Relaxed point defects in Cu2HgGeSe2S2 (C2)

Each is one defect in a periodic cell, named by the atoms that it adds and removes. Nearby atoms may have rearranged, and its site needn't be the most stable one. Unless it was free, the lattice is the bulk crystal's, which may come from another functional.

S in place of one Cu atom (Cu11Ge6Hg6S13Se12, charge +1), loosely relaxed in r2SCAN:
48
Lattice="3.4832 -8.4627 5.0308 3.4832 8.4627 5.0308 -5.1402 0 10.0746" pbc="T T T"
S 0.345 1.6 2.078
Cu 1.167 -2.944 3.677
Cu 1.137 2.956 3.728
Se -0.468 -1.226 4.319
Hg 3.589 0.075 5.219
Se 1.482 1.594 5.694
Se 1.407 -4.128 5.768
Cu -0.2 -0.011 6.395
S -1.988 1.295 6.945
S 4.087 4.122 7.026
S 4.093 -1.576 7.109
Ge 2.163 -8.338 7.535
Ge 2.239 2.911 7.535
Ge 2.198 -2.734 7.565
S 0.338 -1.518 7.999
S 0.396 4.119 8.066
Cu -1.47 -2.813 8.569
Cu -1.343 2.737 8.565
Cu 4.662 -0.039 8.687
Se -3.006 -1.128 9.297
Se 2.947 1.541 9.377
Se 2.903 -4.003 9.464
Hg 0.873 -5.621 9.982
Hg 0.807 0.07 10.013
Hg 0.993 5.707 10.066
Se -1.157 -4.066 10.671
Se 5.013 -1.266 10.735
Se -1.269 1.554 10.704
Cu 3.309 -2.8 11.53
Cu 3.161 2.75 11.472
S 1.487 -1.514 12.001
S 1.424 4.096 12.057
S -3.159 -0.027 12.405
Ge -0.352 -8.409 12.471
Ge -0.263 -2.832 12.526
Ge -0.442 2.898 12.526
S 3.765 1.265 13.068
S -2.213 4.165 13.106
S -2.018 -1.773 13.419
Cu 2.015 -0.069 13.636
Se 0.388 1.565 14.348
Se 0.486 -4.137 14.385
Hg -1.693 -5.559 14.888
Hg -1.442 5.747 15.082
Se 2.345 -1.29 15.687
Cu 0.68 2.766 16.437
Cu 0.679 -2.889 16.468
S 1.264 1.262 18.025

S in place of one Ge atom (Cu12Ge5Hg6S13Se12, charge +2), loosely relaxed in r2SCAN:
48
Lattice="3.4832 -8.4627 5.0308 3.4832 8.4627 5.0308 -5.1402 0 10.0746" pbc="T T T"
S 0.784 1.294 2.084
S -0.921 0.27 2.543
Cu 1.178 -2.868 3.651
Cu 1.206 2.855 3.691
Se -0.365 -1.138 4.344
Hg 3.467 -0.044 5.049
Hg 3.37 5.728 5.05
Se 1.399 -4.098 5.734
Se 1.484 1.581 5.738
Cu -0.226 0.008 6.499
S 4.067 4.144 7.036
S 4.052 -1.542 7.064
S -2.019 1.326 7.055
Ge 2.201 -2.753 7.566
Ge 2.235 2.927 7.561
S 0.356 -1.527 8.049
S 0.364 4.123 8.059
Cu -1.409 -2.846 8.676
Cu 4.623 -0.087 8.731
Cu -1.408 2.813 8.652
Se 2.9 -4.132 9.407
Se -3.113 -1.276 9.401
Se 2.966 1.601 9.401
Hg 0.818 -5.804 9.913
Hg 0.96 5.798 9.932
Hg 0.967 -0.005 10.065
Se -1.105 -4.093 10.734
Se 4.816 -1.271 10.747
Se -1.081 1.579 10.719
Cu 3.226 -2.897 11.448
Cu -2.668 -0.063 11.454
Cu 3.127 2.833 11.543
S 1.431 4.242 12.031
S 1.474 -1.541 12.107
Ge -0.355 2.943 12.547
Ge -0.361 -8.379 12.6
Ge -0.361 -2.788 12.573
S 3.491 1.305 13.046
S -2.189 -1.549 13.092
S -2.202 4.137 13.08
Cu 1.872 -0.013 13.75
Se 0.379 -4.092 14.445
Se 0.315 1.623 14.46
Hg -1.713 -5.606 14.999
Se 2.354 -1.257 15.795
Cu 0.672 -2.847 16.507
Cu 0.693 2.814 16.525
S 1.227 1.263 18.111

S in place of one Ge atom (Cu12Ge5Hg6S13Se12, charge +1, atomic moments summing to 0.8 μB), loosely relaxed in r2SCAN:
48
Lattice="3.4832 -8.4627 5.0308 3.4832 8.4627 5.0308 -5.1402 0 10.0746" pbc="T T T"
S 0.811 1.288 2.075
S -0.91 0.292 2.55
Cu 1.176 -2.877 3.656
Cu 1.211 2.847 3.679
Se -0.359 -1.149 4.352
Hg 3.449 -0.038 5.047
Hg 3.367 5.735 5.046
Se 1.408 -4.103 5.743
Se 1.465 1.591 5.741
Cu -0.228 -0.005 6.498
S -2.016 1.325 7.049
S 4.057 4.149 7.037
S 4.046 -1.537 7.061
Ge 2.201 -2.75 7.569
Ge 2.229 2.934 7.562
S 0.353 -1.529 8.057
S 0.364 4.128 8.058
Cu -1.406 -2.855 8.685
Cu 4.635 -0.095 8.726
Cu -1.392 2.799 8.656
Se 2.899 -4.135 9.401
Se -3.112 -1.274 9.399
Se 2.976 1.605 9.394
Hg 0.812 -5.807 9.892
Hg 0.958 5.808 9.936
Hg 0.987 -0.004 10.067
Se -1.105 -4.099 10.74
Se 4.823 -1.27 10.749
Se -1.064 1.581 10.729
Cu 3.23 -2.899 11.44
Cu -2.655 -0.074 11.446
Cu 3.112 2.838 11.522
S 1.419 4.247 12.035
S 1.473 -1.549 12.11
Ge -0.359 -8.37 12.601
Ge -0.36 -2.787 12.573
Ge -0.358 2.951 12.56
S 3.475 1.309 13.034
S -2.19 -1.559 13.089
S -2.207 4.142 13.075
Cu 1.864 -0.018 13.753
Se 0.391 -4.096 14.441
Se 0.292 1.627 14.464
Hg -1.705 -5.609 15.017
Se 2.346 -1.251 15.8
Cu 0.659 -2.85 16.502
Cu 0.684 2.816 16.536
S 1.232 1.268 18.113

Se in place of one Cu atom (Cu11Ge6Hg6S12Se13, charge +1), loosely relaxed in r2SCAN:
48
Lattice="3.4832 -8.4627 5.0308 3.4832 8.4627 5.0308 -5.1402 0 10.0746" pbc="T T T"
S 0.282 1.707 2.057
Cu 1.196 -2.89 3.623
Cu 1.145 2.967 3.756
Se -0.45 -1.21 4.265
Hg 3.614 0.169 5.319
Se 1.402 -4.113 5.707
Se 1.431 1.586 5.713
Cu -0.251 -0.045 6.368
S -2.019 1.271 6.943
S 4.047 4.117 7.041
S 4.076 -1.585 7.107
Ge 2.161 -8.321 7.515
Ge 2.193 -2.765 7.533
Ge 2.198 2.912 7.548
S 0.306 -1.571 7.943
S 0.347 4.093 8.085
Cu -1.473 -2.883 8.538
Cu -1.414 2.731 8.533
Cu 4.633 -0.064 8.697
Se -3.034 -1.219 9.245
Se 2.917 1.525 9.38
Se 2.889 -3.991 9.46
Hg 0.871 -5.608 9.994
Hg 0.957 -0.165 9.956
Hg 0.983 5.729 10.032
Se -1.158 -4.055 10.706
Se 4.965 -1.275 10.756
Se -1.211 1.499 10.791
Cu 3.218 2.746 11.442
Cu 3.267 -2.831 11.548
S 1.452 4.069 12.003
S 1.488 -1.51 12.078
Se -2.789 0.309 12.248
Ge -0.268 -2.839 12.558
Ge -0.404 2.945 12.616
S 3.781 1.284 13.065
S -2.218 4.174 13.114
S -1.996 -1.754 13.473
Cu 2.056 -0.045 13.683
Se 0.466 -4.17 14.412
Se 0.428 1.591 14.399
Hg -1.741 -5.559 14.794
Hg -1.505 5.753 15.117
Se 2.329 -1.313 15.696
Cu 0.659 -2.899 16.479
Cu 0.664 2.799 16.497
Ge 3.114 0.032 17.502
S 1.234 1.221 18.018

Se in place of one Ge atom (Cu12Ge5Hg6S12Se13, charge +1, atomic moments summing to 0.9 μB), relaxed in r2SCAN:
48
Lattice="3.4832 -8.4627 5.0308 3.4832 8.4627 5.0308 -5.1402 0 10.0746" pbc="T T T"
S 0.876 1.337 2.031
Cu 1.238 2.837 3.632
Cu 1.2 -2.891 3.669
Se -0.403 -1.263 4.399
Hg 3.43 -0.026 5.04
Hg 3.445 5.726 5.083
Se 1.452 -4.126 5.724
Se 1.437 1.589 5.726
Cu -0.249 -0.046 6.444
S 4.044 -1.529 7.057
S -2.002 1.306 7.067
S 4.053 4.139 7.053
Ge 2.201 -2.753 7.549
Ge 2.202 2.931 7.549
Se 2.22 -8.176 7.552
S 0.357 -1.531 8.048
S 0.349 4.137 8.049
Cu -1.42 2.824 8.648
Cu -1.41 -2.832 8.677
Cu 4.65 -0.045 8.665
Se 2.938 -4.127 9.379
Se -3.096 -1.246 9.4
Se 2.963 1.592 9.377
Hg 0.856 -5.732 10.014
Hg 0.944 5.73 10.012
Hg 0.97 -0.026 10.062
Se -1.117 -4.084 10.735
Se 4.803 -1.268 10.705
Se -1.036 1.61 10.711
Cu 3.198 -2.898 11.431
Cu -2.617 -0.026 11.453
Cu 3.151 2.833 11.471
S 1.465 -1.542 12.106
S 1.446 4.197 12.078
Ge -0.369 -8.374 12.588
Ge -0.368 -2.78 12.584
Ge -0.368 2.948 12.583
S -2.202 -1.546 13.075
S 3.521 1.335 13.066
S -2.188 4.188 13.095
Cu 1.875 -0.018 13.73
Se 0.377 -4.08 14.438
Se 0.292 1.616 14.464
Hg -1.607 -5.716 15.153
Se 2.35 -1.247 15.78
Cu 0.663 -2.838 16.5
Cu 0.679 2.818 16.531
S 1.263 1.303 18.114

Cu in place of one S atom (Cu13Ge6Hg6S11Se12, charge +1), loosely relaxed in r2SCAN:
48
Lattice="3.4832 -8.4627 5.0308 3.4832 8.4627 5.0308 -5.1402 0 10.0746" pbc="T T T"
Cu 0.967 1.354 2.217
Cu 1.108 -2.858 3.62
Cu 1.332 3.151 3.978
Se -0.525 -1.212 4.272
Hg 3.485 -0.021 5.047
Hg 3.37 5.64 5.087
Hg 3.488 -5.814 5.251
Se 1.454 -4.09 5.687
Se 1.404 1.539 5.699
Cu -0.33 -0.072 6.375
S 4.047 -1.51 7.068
S -2.015 1.302 7.082
S 4.03 4.093 7.056
Ge 2.346 -8.221 7.446
Ge 2.179 -2.72 7.516
Ge 2.168 2.901 7.558
S 0.311 -1.522 8.001
S 0.333 4.15 8.043
Cu -1.446 2.872 8.625
Cu -1.413 -2.853 8.677
Cu 4.659 -0.02 8.682
Se 2.853 -4.049 9.395
Se -3.17 -1.311 9.37
Se 2.905 1.541 9.384
Hg 0.831 -5.724 10.042
Hg 0.869 -0.045 10.063
Hg 0.954 5.675 10.081
Se -1.145 -4.089 10.742
Se -1.178 1.631 10.723
Se 4.895 -1.213 10.769
Cu -2.429 -0.219 11.331
Cu 3.208 -2.844 11.469
Cu 3.226 2.789 11.451
S 1.459 -1.526 12.109
S 1.474 4.123 12.092
Ge -0.397 -8.356 12.59
Ge -0.384 -2.771 12.584
Ge -0.372 2.919 12.603
S 3.857 1.297 13.024
S -2.215 4.203 12.986
S -2.244 -1.546 13.092
Cu 2.087 0 13.654
Se 0.307 -4.101 14.433
Se 0.368 1.556 14.417
Se 2.378 -1.21 15.739
Cu 0.669 -2.764 16.396
Cu 0.65 2.777 16.505
S 1.251 1.32 18.135

Cu in place of one S atom (Cu13Ge6Hg6S11Se12, charge -1), loosely relaxed in r2SCAN:
48
Lattice="3.4832 -8.4627 5.0308 3.4832 8.4627 5.0308 -5.1402 0 10.0746" pbc="T T T"
Ge -1.181 0.123 2.668
Cu 0.863 1.233 2.942
Cu 1.211 -2.9 3.732
Cu 1.394 3.416 3.93
Se -0.68 -1.531 4.417
Hg 3.396 -0.041 5.013
Hg 3.473 5.734 5.134
Se 1.229 1.502 5.384
Se 1.725 -4.25 5.682
Cu -0.435 -0.128 6.334
S -2.043 1.315 7.041
S 4.004 -1.46 7.06
S 4.064 4.146 7.058
Ge 2.164 -2.746 7.439
Ge 2.178 2.902 7.406
S 0.282 4.085 7.924
S 0.318 -1.516 7.959
Cu -1.419 -2.825 8.647
Cu -1.53 2.883 8.623
Cu 4.685 0.011 8.684
Se -3.115 -1.221 9.325
Se 2.969 1.629 9.311
Se 2.828 -3.963 9.401
Hg 0.851 -5.707 9.979
Hg 0.996 0.005 9.951
Hg 0.782 5.432 10.085
Se -1.134 -4.052 10.7
Se -1.025 1.626 10.669
Se 4.935 -1.176 10.799
Cu -2.735 0.082 11.32
Cu 3.351 2.835 11.443
Cu 3.217 -2.752 11.493
S 1.425 -1.451 12.047
S 1.528 4.069 12.122
Ge -0.417 -2.687 12.532
Ge -0.355 2.908 12.584
S -2.323 -1.453 12.956
S 3.767 1.261 13.047
S -2.083 4.349 12.964
Cu 1.998 -0.006 13.687
Se 0.213 -4.05 14.345
Se 0.294 1.566 14.462
Hg -1.033 -6.341 15.69
Se 2.335 -1.264 15.709
Cu 0.543 -2.773 16.34
Cu 0.679 2.815 16.528
Ge 3.044 0.107 17.539
S 1.29 1.342 18.135

Cu in place of one S atom (Cu13Ge6Hg6S11Se12, charge -3), loosely relaxed in r2SCAN:
48
Lattice="3.4832 -8.4627 5.0308 3.4832 8.4627 5.0308 -5.1402 0 10.0746" pbc="T T T"
Ge -1.209 0 2.537
Cu 0.816 1.085 2.657
Cu 1.35 3.321 3.637
Cu 1.19 -2.809 3.728
Se -0.794 -1.58 4.399
Se 1.159 1.354 4.92
Hg 3.386 0.053 5.146
Hg 3.432 5.596 5.311
Se 1.657 -4.132 5.715
Cu -0.414 -0.079 6.22
S 4.025 -1.437 7.102
S -2.017 1.285 7.087
S 4.121 4.12 7.179
Ge 2.173 2.703 7.385
Ge 2.149 -2.694 7.494
S 0.321 -1.412 7.96
S 0.26 4.079 7.987
Cu -1.559 2.897 8.61
Cu -1.401 -2.733 8.683
Cu 4.683 0.057 8.717
Se 2.868 -3.998 9.387
Se -3.185 -1.249 9.384
Se 3.061 1.671 9.517
Hg 0.916 -5.773 9.988
Hg 1.083 0.08 9.974
Hg 0.698 5.37 10.083
Se -1.072 -4.051 10.697
Se 4.847 -1.307 10.722
Se -1.023 1.674 10.683
Cu -2.528 -0.014 11.302
Cu 3.154 -2.826 11.508
Cu 3.348 2.916 11.537
S 1.418 -1.446 12.048
S 1.526 4.128 12.186
Ge -0.419 -2.67 12.54
Ge -0.433 -8.357 12.561
Ge -0.352 2.944 12.62
S -2.263 -1.433 13.017
S -2.047 4.407 12.997
S 3.794 1.243 13.053
Cu 2.029 0.001 13.678
Se 0.207 -4.013 14.358
Se 0.324 1.579 14.47
Hg -1.143 -6.171 15.665
Se 2.335 -1.216 15.733
Cu 0.567 -2.744 16.36
Cu 0.703 2.835 16.525
S 1.297 1.365 18.141

Cu in place of one S atom (Cu13Ge6Hg6S11Se12, charge -2, atomic moments summing to 0.8 μB), relaxed in r2SCAN:
48
Lattice="3.4832 -8.4627 5.0308 3.4832 8.4627 5.0308 -5.1402 0 10.0746" pbc="T T T"
Ge -1.216 0.076 2.614
Cu 0.807 1.217 2.743
Cu 1.25 -2.82 3.771
Cu 1.399 3.388 3.85
Se -0.731 -1.556 4.398
Se 1.133 1.378 5.049
Hg 3.375 0.011 5.086
Hg 3.479 5.651 5.253
Se 1.697 -4.192 5.717
Cu -0.445 -0.124 6.286
S 4.014 -1.433 7.087
S -2.035 1.301 7.063
S 4.116 4.166 7.171
Ge 2.2 2.789 7.361
Ge 2.165 -2.715 7.472
S 0.266 4.067 7.947
S 0.334 -1.451 7.965
Cu -1.547 2.888 8.624
Cu -1.385 -2.778 8.661
Cu 4.675 0.048 8.717
Se -3.149 -1.255 9.336
Se 2.852 -3.96 9.41
Se 3.022 1.666 9.443
Hg 0.896 -5.722 9.988
Hg 1.056 0.05 9.976
Hg 0.764 5.359 10.047
Se -1.093 -4.047 10.7
Se -1.02 1.656 10.682
Se 4.901 -1.239 10.774
Cu -2.646 0.041 11.282
Cu 3.186 -2.779 11.519
Cu 3.357 2.876 11.514
S 1.416 -1.446 12.066
S 1.521 4.108 12.158
Ge -0.42 -2.684 12.547
Ge -0.36 2.935 12.608
S -2.27 -1.424 12.975
S -2.069 4.391 12.98
S 3.763 1.252 13.073
Cu 1.981 0 13.706
Se 0.183 -4.053 14.361
Se 0.296 1.586 14.48
Hg -1.105 -6.385 15.552
Se 2.343 -1.271 15.713
Cu 0.536 -2.755 16.342
Cu 0.681 2.853 16.53
Ge 3.055 0.083 17.541
S 1.291 1.336 18.098

Cu in place of one Se atom (Cu13Ge6Hg6S12Se11, charge +1), relaxed in r2SCAN:
48
Lattice="3.4832 -8.4627 5.0308 3.4832 8.4627 5.0308 -5.1402 0 10.0746" pbc="T T T"
S 0.49 1.286 1.958
Cu 1.182 -2.815 3.643
Cu 1.314 2.592 3.57
Se -0.546 -1.259 4.358
Hg 3.392 -5.556 4.974
Hg 3.423 -0.039 5.046
Se 1.357 1.593 5.706
Se 1.433 -4.028 5.762
Cu -0.295 -0.077 6.48
S -2.005 1.309 7.049
S 4.016 -1.535 7.073
S 4.092 4.15 7.058
Ge 2.227 2.943 7.521
Ge 2.257 -2.87 7.735
S 0.378 -1.569 8.048
S 0.332 4.114 8.008
Cu 4.616 0.023 8.575
Cu -1.396 -2.85 8.682
Cu -1.431 2.786 8.667
Se -3.109 -1.255 9.37
Se 2.935 1.609 9.369
Cu 3.262 -4.06 9.521
Hg 1.182 -5.493 9.994
Hg 0.864 0.03 9.966
Hg 0.913 5.628 10.097
Se -1.025 -4.104 10.719
Se 4.891 -1.247 10.662
Se -1.161 1.574 10.741
Cu -2.868 -0.006 11.44
Cu 3.247 2.825 11.488
Cu 3.285 -2.686 11.69
S 1.444 -1.453 12.063
S 1.451 4.115 12.113
Ge -0.384 -8.366 12.565
Ge -0.369 -2.729 12.571
Ge 5.625 0.061 12.579
Ge -0.403 2.893 12.59
S -2.226 -1.513 13.031
S 3.823 1.329 13.097
S -2.29 4.137 13.072
Cu 2.078 -0.005 13.716
Se 0.376 -4.068 14.406
Se 0.341 1.556 14.438
Hg -1.638 5.642 15.111
Se 2.338 -1.265 15.775
Cu 0.618 -2.827 16.478
Cu 0.717 2.825 16.471
S 1.257 1.317 18.093

Cu in place of one Se atom (Cu13Ge6Hg6S12Se11, charge -1), loosely relaxed in r2SCAN:
48
Lattice="3.4832 -8.4627 5.0308 3.4832 8.4627 5.0308 -5.1402 0 10.0746" pbc="T T T"
S 0.438 1.208 1.911
Cu 1.153 -2.858 3.629
Cu 1.23 2.474 3.569
Se -0.543 -1.248 4.334
Hg 3.354 -5.567 4.969
Hg 3.457 5.624 5.041
Se 1.395 -4.035 5.732
Se 1.317 1.552 5.748
Cu -0.325 -0.128 6.531
S 4.001 -1.332 6.842
S 4.042 4.107 7.049
S -2.054 1.267 7.059
Ge 2.435 -2.822 7.637
Ge 2.176 2.916 7.56
S 0.412 -1.631 8.047
S 0.353 4.119 8.169
Cu 4.553 0.004 8.563
Cu -1.463 2.779 8.648
Cu -1.355 -2.926 8.735
Cu 3.859 -3.708 9.326
Se -3.12 -1.339 9.378
Se 2.91 1.582 9.406
Hg 0.849 -0.049 9.97
Hg 0.962 5.673 10.186
Hg 1.828 -4.899 10.344
Se 4.763 -1.357 10.613
Se -1.167 1.575 10.748
Se -1.021 -4.199 10.759
Cu -2.866 -0.013 11.4
Cu 3.241 2.787 11.528
Cu 3.153 -2.89 11.601
S 1.421 -1.483 12.119
S 1.438 4.096 12.143
Ge -0.423 -2.761 12.538
Ge -0.373 -8.394 12.588
Ge 5.528 0.032 12.567
Ge -0.468 2.929 12.606
S -2.271 -1.536 13.001
S -2.516 4.143 13.065
S 3.864 1.363 13.167
Cu 2.131 0.005 13.705
Se 0.343 -4.066 14.412
Se 0.351 1.578 14.401
Hg -1.766 0.108 14.944
Se 2.338 -1.27 15.78
Cu 0.537 -2.779 16.456
Cu 0.663 2.763 16.493
S 1.248 1.268 18.122

Cu in place of one Se atom (Cu13Ge6Hg6S12Se11, charge -3), loosely relaxed in r2SCAN:
48
Lattice="3.4832 -8.4627 5.0308 3.4832 8.4627 5.0308 -5.1402 0 10.0746" pbc="T T T"
S 0.508 1.216 1.939
S 2.018 4.428 3.184
Cu 1.201 -2.877 3.6
Cu 1.069 2.492 3.669
Se -0.514 -1.283 4.288
Se 1.534 -4.029 5.687
Se 1.356 1.507 5.774
Cu -0.44 -0.059 6.39
S 3.895 -1.229 6.786
S -2.116 1.325 7.026
S 4.1 4.072 7.021
Ge 2.296 -2.679 7.648
Ge 2.217 2.902 7.553
S 0.309 -1.483 7.959
S 0.402 4.118 8.166
Cu 4.585 -0.07 8.593
Cu -1.296 -2.925 8.723
Cu -1.399 2.737 8.672
Cu 3.64 -3.616 9.322
Se -3.09 -1.342 9.373
Se 2.975 1.554 9.389
Hg 0.775 0.045 9.923
Hg 1.049 5.611 10.298
Hg 1.782 -4.901 10.358
Se 4.873 -1.403 10.641
Se -1.021 -4.15 10.779
Se -1.097 1.622 10.801
Cu -2.799 0.002 11.396
Cu 3.469 2.702 11.48
Cu 3.187 -2.838 11.666
S 1.441 -1.45 12.08
S 1.778 4.051 12.101
Ge 5.582 0.011 12.512
Ge -0.373 -8.419 12.58
Ge -0.387 -2.718 12.551
Ge -0.376 3.274 12.649
S -2.238 -1.501 13.014
S 3.929 1.323 13.174
Cu 2.182 -0.024 13.712
Se 0.518 1.625 14.339
Se 0.431 -4.028 14.407
Hg -1.611 0.28 14.852
Hg -1.548 5.441 14.94
Hg -1.639 -5.585 15.065
Se 2.363 -1.344 15.799
Cu 0.401 -2.719 16.436
Cu 0.73 2.71 16.481
S 1.267 1.245 18.148

Cu in place of one Ge atom (Cu13Ge5Hg6S12Se12, charge -3), loosely relaxed in r2SCAN:
48
Lattice="3.4832 -8.4627 5.0308 3.4832 8.4627 5.0308 -5.1402 0 10.0746" pbc="T T T"
S 0.645 1.276 2.109
Cu 1.185 2.815 3.645
Cu 1.109 -2.806 3.656
Se -0.51 -1.183 4.321
Hg 3.403 -0.018 5.032
Hg 3.32 5.754 5.042
Hg 3.561 -5.781 5.234
Se 1.477 -4.099 5.697
Se 1.413 1.592 5.738
Cu -0.286 -0.058 6.408
S 4.032 -1.518 7.053
S -2.009 1.325 7.061
S 4.064 4.152 7.051
Cu 2.197 -8.254 7.55
Ge 2.199 -2.769 7.549
Ge 2.203 2.952 7.549
S 0.367 -1.516 8.047
S 0.341 4.15 8.055
Cu -1.398 -2.839 8.679
Cu 4.669 -0.054 8.691
Cu -1.405 2.812 8.675
Se 2.922 -4.095 9.404
Se -3.092 -1.246 9.389
Se 2.982 1.596 9.368
Hg 0.834 -5.768 9.862
Hg 0.992 -0.019 10.073
Hg 1.085 5.752 10.06
Se -1.062 1.558 10.738
Se -1.104 -4.077 10.755
Se 4.911 -1.186 10.776
Cu 3.293 -2.814 11.447
Cu -2.809 -0.021 11.472
Cu 3.218 2.815 11.461
S 1.498 -1.533 12.122
S 1.456 4.143 12.102
Ge -0.369 -8.362 12.586
Ge -0.369 -2.731 12.586
Ge -0.37 2.919 12.586
S 3.755 1.275 12.996
S -2.233 -1.533 13.058
S -2.196 4.141 13.079
Cu 2.07 -0.023 13.708
Se 0.357 -4.076 14.422
Se 0.321 1.557 14.435
Se 2.354 -1.252 15.789
Cu 0.655 -2.847 16.497
Cu 0.658 2.802 16.497
S 1.266 1.319 18.114

Cu in place of one Ge atom (Cu13Ge5Hg6S12Se12, charge -2, atomic moments summing to 0.9 μB), loosely relaxed in r2SCAN:
48
Lattice="3.4832 -8.4627 5.0308 3.4832 8.4627 5.0308 -5.1402 0 10.0746" pbc="T T T"
S 0.661 1.258 2.094
Cu 1.193 2.797 3.649
Cu 1.109 -2.808 3.665
Se -0.49 -1.152 4.339
Hg 3.402 -0.016 5.02
Hg 3.318 5.779 5.03
Hg 3.555 -5.794 5.195
Se 1.466 -4.1 5.701
Se 1.417 1.591 5.746
Cu -0.266 -0.062 6.44
S 4.028 -1.521 7.038
S 4.043 4.174 7.043
S -2 1.323 7.075
Cu 2.202 -8.231 7.549
Ge 2.2 -2.764 7.549
Ge 2.202 2.958 7.55
S 0.373 -1.522 8.067
S 0.361 4.172 8.063
Cu -1.403 -2.844 8.674
Cu 4.658 -0.058 8.666
Cu -1.378 2.83 8.672
Se 2.929 -4.094 9.4
Se -3.094 -1.251 9.392
Se 2.98 1.592 9.358
Hg 0.842 -5.784 9.9
Hg 0.995 -0.016 10.085
Hg 1.078 5.78 10.069
Se -1.103 -4.092 10.742
Se -1.053 1.566 10.733
Se 4.891 -1.158 10.763
Cu 3.289 -2.813 11.44
Cu -2.777 -0.019 11.47
Cu 3.211 2.794 11.46
S 1.485 -1.546 12.124
S 1.469 4.136 12.095
Ge -0.369 -8.361 12.586
Ge -0.37 -2.76 12.585
Ge -0.37 2.918 12.586
S 3.742 1.249 13.011
S -2.224 -1.546 13.053
S -2.204 4.137 13.083
Cu 2.036 -0.02 13.708
Se 0.356 -4.091 14.432
Se 0.312 1.564 14.439
Se 2.354 -1.256 15.785
Cu 0.657 -2.851 16.5
Cu 0.631 2.822 16.499
S 1.257 1.317 18.099

Hg in place of one S atom (Cu12Ge6Hg7S11Se12, charge +2), loosely relaxed in r2SCAN:
48
Lattice="3.4832 -8.4627 5.0308 3.4832 8.4627 5.0308 -5.1402 0 10.0746" pbc="T T T"
Hg 0.902 1.473 2.051
Cu 1.104 -2.837 3.649
Cu 1.399 3.206 4.069
Se -0.551 -1.245 4.358
Hg 3.462 -0.041 5.08
Hg 3.43 5.615 5.146
Se 1.377 -4.092 5.736
Se 1.441 1.548 5.75
Cu -0.277 -0.046 6.426
S 4.053 -1.544 7.087
S -2 1.278 7.123
S 4.042 4.08 7.111
Ge 2.197 -2.745 7.56
Ge 2.192 2.876 7.613
S 0.337 -1.536 8.025
S 0.361 4.122 8.096
Cu -1.385 -2.855 8.709
Cu 4.607 -0.079 8.726
Cu -1.398 2.822 8.662
Se 2.853 -4.111 9.419
Se -3.139 -1.327 9.419
Se 2.939 1.535 9.439
Hg 0.825 -5.753 10.11
Hg 0.94 -0.086 10.072
Hg 0.945 5.604 10.152
Se -1.079 1.603 10.734
Se -1.146 -4.108 10.776
Se 4.842 -1.324 10.77
Cu -2.322 -0.253 11.346
Cu 3.172 -2.935 11.504
Cu 3.191 2.743 11.515
S 1.479 -1.539 12.137
S 1.489 4.105 12.156
Ge -0.365 -8.397 12.626
Ge -0.357 -2.776 12.597
Ge 5.599 0.045 12.58
Ge -0.352 2.89 12.639
S -2.16 4.214 13.029
S -2.213 -1.572 13.125
S 3.765 1.262 13.098
Cu 1.999 -0.019 13.725
Se 0.41 -4.08 14.456
Se 0.343 1.549 14.481
Hg -1.79 -5.461 14.831
Se 2.404 -1.236 15.774
Cu 0.697 -2.768 16.456
Cu 0.656 2.763 16.559
S 1.217 1.224 18.137

Hg in place of one S atom (Cu12Ge6Hg7S11Se12, charge -2), loosely relaxed in r2SCAN:
48
Lattice="3.4832 -8.4627 5.0308 3.4832 8.4627 5.0308 -5.1402 0 10.0746" pbc="T T T"
Hg 1.458 1.284 2.614
Cu 1.143 -2.747 3.672
Cu 1.437 3.405 4.146
Se -0.614 -1.213 4.307
Hg 3.338 -0.043 4.98
Hg 3.387 5.698 5.214
Hg 3.472 -6.237 5.417
Se 1.474 -4.07 5.674
Se 1.426 1.684 5.812
Cu -0.294 -0.01 6.358
S 3.964 -1.536 7.004
S -2.039 1.298 7.069
S 4.045 4.154 7.137
Ge 2.228 -8.097 7.388
Ge 2.111 -2.749 7.482
Ge 2.165 2.965 7.675
S 0.309 -1.465 8.002
S 0.296 4.178 8.089
Cu 4.621 -0.067 8.58
Cu -1.5 2.891 8.611
Cu -1.427 -2.789 8.657
Se -3.179 -1.264 9.338
Se 2.791 -4.072 9.387
Se 3.009 1.584 9.421
Hg 0.825 -5.854 9.955
Hg 1.04 -0.094 10.062
Hg 0.991 5.704 10.113
Se -0.944 1.644 10.623
Se -1.102 -4.11 10.666
Se 4.814 -1.237 10.684
Cu -2.174 -0.252 11.205
Cu 3.226 2.888 11.45
Cu 3.233 -2.866 11.465
S 1.468 -1.573 12.107
S 1.464 4.142 12.121
Ge -0.334 -2.872 12.568
Ge -0.375 2.935 12.579
S -2.158 -1.606 12.98
S 3.604 1.277 13.002
S -2.116 4.34 13.021
Cu 1.933 -0.058 13.71
Se 0.18 -4.21 14.408
Se 0.247 1.571 14.435
Se 2.305 -1.297 15.722
Cu 0.552 -2.857 16.34
Cu 0.636 2.865 16.46
Ge 3.026 0.09 17.534
S 1.181 1.265 17.95
